Relaxed structures from a DFT study of the gas-phase reaction Hf(CH3)2Cp2 + B(OH)(OSiH3)2 → Hf(OB(OSiH3)2)(CH3)2Cp + CpH; second reactant: a molecular model of boron's hydroxyl, surface modeled: silica

They can include metastable forms and fragments. Learned potentials proposed many of the starting structures.

A free molecule (1 B, 7 C, 17 H, 1 Hf, 3 O and 2 Si atoms, singlet), relaxed in ωB97X-D3(BJ):
31
pbc="F F F"
Hf -0.227 -0.765 0.092
C 0.3 -1.871 1.95
H -0.274 -2.807 2.075
H 1.37 -2.147 1.891
H 0.168 -1.278 2.873
C 0.26 -2.231 -1.511
H -0.339 -3.155 -1.437
H 0.132 -1.838 -2.535
H 1.323 -2.518 -1.404
C -2.389 -0.384 -1.134
H -2.407 -0.567 -2.209
C -2.049 0.839 -0.502
H -1.764 1.764 -1.006
C -2.122 0.641 0.901
H -1.9 1.386 1.665
C -2.516 -0.703 1.135
H -2.655 -1.168 2.11
C -2.68 -1.333 -0.123
H -2.955 -2.376 -0.287
O 1.163 0.61 -0.055
B 1.754 1.828 -0.227
O 1.969 2.324 -1.487
Si 1.601 1.497 -2.871
H 2.415 0.261 -2.984
H 0.16 1.125 -2.889
H 1.886 2.4 -4.01
O 2.137 2.573 0.858
Si 1.952 2.073 2.424
H 2.748 0.849 2.689
H 2.418 3.18 3.291
H 0.521 1.79 2.715
